Relaxed structures: Cmcm YGe(001) on Pnma SrCO3(100)

4 cells of YGe(001) on 2 of SrCO3(100), with [100] along [001]; the film is strained by −1.7% and −4.4% in the plane and +2.1% along its normal. The learned potential PET-MAD placed the film on the substrate, for up to three pairs of terminations. DFT then relaxed up to 6 Å on each side of the interface, with the rest of the substrate held and the rest of the film rigid, and the same atoms of each slab alone.

The interface (28 C, 24 Ge, 84 O, 28 Sr and 24 Y atoms), relaxed in r2SCAN+rVV10:
188
Lattice="0 8.4067 0 -10.2148 0 0 0 0 46.08" pbc="T T F"
O -8.931 0.847 6.882
O -3.823 0.847 6.882
C -8.934 2.13 6.885
C -3.826 2.13 6.885
O -10.045 2.785 6.924
O -4.938 2.785 6.924
O -7.824 2.788 6.95
O -2.717 2.788 6.95
Sr -6.383 0.879 7.725
Sr -1.276 0.879 7.725
Sr -8.94 4.828 7.896
Sr -3.832 4.828 7.896
C -6.386 6.287 8.648
C -1.278 6.287 8.648
O -7.5 6.925 8.594
O -5.271 6.925 8.6
O -2.392 6.925 8.594
O -0.164 6.925 8.6
O -6.386 4.999 8.682
O -1.278 4.999 8.682
O -10.05 1.539 9.802
O -7.822 1.537 9.81
O -4.943 1.539 9.802
O -2.715 1.537 9.81
C -8.936 2.176 9.818
C -3.828 2.176 9.818
O -8.934 3.463 9.921
O -3.827 3.463 9.921
Sr -8.937 7.726 10.64
Sr -3.829 7.726 10.64
Sr -6.384 3.511 10.787
Sr -1.277 3.511 10.787
O -6.384 7.677 11.583
O -1.276 7.677 11.583
O -7.499 5.749 11.652
O -5.27 5.747 11.655
O -2.391 5.749 11.652
O -0.163 5.747 11.655
C -6.384 6.395 11.651
C -1.277 6.395 11.651
C -8.938 2.027 12.732
C -3.831 2.027 12.732
O -10.056 2.678 12.733
O -7.82 2.678 12.733
O -4.949 2.678 12.733
O -2.712 2.678 12.733
O -8.938 0.739 12.794
O -3.831 0.739 12.794
Sr -8.938 4.907 13.645
Sr -3.831 4.907 13.645
Sr -6.384 0.703 13.726
Sr -1.277 0.703 13.726
O -6.384 4.942 14.577
O -1.277 4.942 14.577
C -6.384 6.231 14.639
C -1.277 6.231 14.639
O -7.503 6.881 14.638
O -5.266 6.881 14.638
O -2.395 6.881 14.638
O -0.158 6.881 14.638
O -10.056 1.526 15.69
O -7.82 1.526 15.69
O -4.949 1.526 15.69
O -2.712 1.526 15.69
C -8.938 2.176 15.689
C -3.831 2.176 15.689
O -8.938 3.465 15.751
O -3.831 3.465 15.751
Sr -8.938 7.703 16.602
Sr -3.831 7.703 16.602
Sr -6.384 3.5 16.683
Sr -1.277 3.5 16.683
O -6.384 7.668 17.534
O -1.277 7.668 17.534
O -7.503 5.729 17.595
O -5.266 5.729 17.595
O -2.395 5.729 17.595
O -0.158 5.729 17.595
C -6.384 6.379 17.596
C -1.277 6.379 17.596
C -8.938 2.027 18.646
C -3.831 2.027 18.646
O -10.056 2.678 18.648
O -7.82 2.678 18.648
O -4.949 2.678 18.648
O -2.712 2.678 18.648
O -8.938 0.739 18.708
O -3.831 0.739 18.708
Sr -6.384 0.703 19.64
Sr -1.277 0.703 19.64
Sr -8.938 4.907 19.559
Sr -3.831 4.907 19.559
O -6.384 4.942 20.491
O -1.277 4.942 20.491
C -6.384 6.231 20.553
C -1.277 6.231 20.553
O -7.503 6.881 20.552
O -5.266 6.881 20.552
O -2.395 6.881 20.552
O -0.158 6.881 20.552
O -10.052 1.565 21.604
O -7.821 1.565 21.628
O -4.96 1.575 21.63
O -2.729 1.562 21.603
C -8.937 2.21 21.62
C -3.841 2.213 21.622
O -8.937 3.496 21.692
O -3.832 3.498 21.695
Sr -8.941 7.724 22.526
Sr -3.824 7.744 22.497
Sr -1.296 3.537 22.609
Sr -6.385 3.58 22.605
O -0.215 5.748 23.387
O -6.37 7.723 23.372
O -1.256 7.73 23.414
O -5.292 5.773 23.465
C -6.39 6.444 23.533
C -1.296 6.444 23.487
O -2.432 5.842 23.592
O -7.513 5.826 23.671
O -10.021 2.644 24.536
O -8.827 0.771 24.649
O -3.735 0.917 24.566
C -8.876 2.047 24.578
C -3.718 2.206 24.624
O -7.793 2.751 24.605
O -4.834 2.867 24.607
O -2.611 2.832 24.747
Sr -6.176 0.876 25.35
Sr -9.177 4.849 25.489
Sr -1.186 0.738 25.593
Sr -3.933 5.135 25.6
O -5.653 6.922 26.042
O -0.267 6.878 25.995
O -1.466 5.028 26.352
C -1.338 6.294 26.358
C -6.744 6.869 26.685
O -2.381 7.054 26.66
O -7.336 5.735 26.89
O -7.301 7.969 27.08
Ge -9.885 3.111 28.826
Y -7.9 0.799 28.911
Ge -4.833 1.086 28.913
Y -2.827 7.322 28.908
Y -2.697 3.176 29.044
Ge -4.834 5.19 29.001
Y -7.863 5.271 29.055
Ge -10.051 7.279 29.12
Ge -3.329 1.04 30.968
Y -0.486 1.021 31.012
Ge -8.452 3.065 30.957
Y -5.586 3.117 31.005
Ge -3.324 5.242 31.008
Y -5.576 7.339 31.015
Y -0.478 5.205 31.053
Ge -8.454 7.321 31.056
Y -7.885 1.025 33.047
Y -2.777 3.123 33.041
Y -7.886 5.211 33.047
Ge -5.077 1.033 33.053
Ge -10.179 3.114 33.055
Ge -5.079 5.22 33.053
Ge -10.187 7.329 33.093
Y -2.786 7.339 33.051
Ge -3.306 1.023 35.03
Ge -8.413 3.125 35.03
Ge -3.306 5.226 35.03
Ge -8.413 7.328 35.03
Y -0.465 1.022 35.058
Y -5.572 3.124 35.058
Y -0.465 5.225 35.058
Y -5.572 7.327 35.058
Y -7.875 1.021 37.074
Ge -5.03 1.024 37.109
Ge -10.138 3.125 37.109
Y -2.768 3.123 37.074
Y -7.875 5.225 37.074
Ge -5.03 5.227 37.109
Ge -10.138 7.329 37.109
Y -2.768 7.327 37.074
Ge -3.492 1.021 39.129
Y -0.457 1.022 39.11
Ge -8.6 3.123 39.129
Y -5.565 3.124 39.11
Ge -3.492 5.224 39.129
Y -0.457 5.225 39.11
Ge -8.6 7.326 39.129
Y -5.565 7.327 39.11

The strained slab of Cmcm YGe(001) alone (24 Ge and 24 Y atoms), relaxed in r2SCAN+rVV10:
48
Lattice="0 8.4067 0 -10.2148 0 0 0 0 24" pbc="T T F"
Ge -4.869 1.248 6.909
Ge -9.976 3.349 6.909
Ge -4.869 5.451 6.909
Ge -9.976 7.553 6.909
Y -7.911 1.248 6.958
Y -2.803 3.35 6.958
Y -7.911 5.452 6.958
Y -2.803 7.553 6.958
Ge -3.37 1.248 8.94
Ge -8.477 3.35 8.94
Ge -3.37 5.452 8.94
Ge -8.477 7.553 8.94
Y -0.508 1.248 8.966
Y -5.615 3.349 8.966
Y -0.508 5.451 8.966
Y -5.615 7.553 8.966
Y -7.924 1.248 10.992
Ge -5.112 1.248 11.013
Y -2.816 3.35 10.992
Ge -0.004 3.349 11.013
Y -7.924 5.452 10.992
Ge -5.112 5.451 11.013
Y -2.816 7.553 10.992
Ge -0.004 7.553 11.013
Ge -3.355 1.248 12.979
Y -0.514 1.248 13.006
Y -5.621 3.349 13.006
Ge -8.462 3.35 12.979
Ge -3.355 5.452 12.979
Y -0.514 5.451 13.006
Ge -8.462 7.554 12.979
Y -5.621 7.553 13.006
Y -7.924 1.247 15.023
Y -2.817 3.349 15.023
Y -7.924 5.45 15.023
Y -2.817 7.552 15.023
Ge -5.079 1.249 15.058
Ge -10.187 3.351 15.058
Ge -5.079 5.452 15.058
Ge -10.187 7.554 15.058
Ge -3.541 1.246 17.078
Y -0.506 1.248 17.058
Ge -8.649 3.348 17.078
Y -5.613 3.349 17.058
Ge -3.541 5.45 17.078
Y -0.506 5.451 17.058
Ge -8.649 7.552 17.078
Y -5.613 7.553 17.058
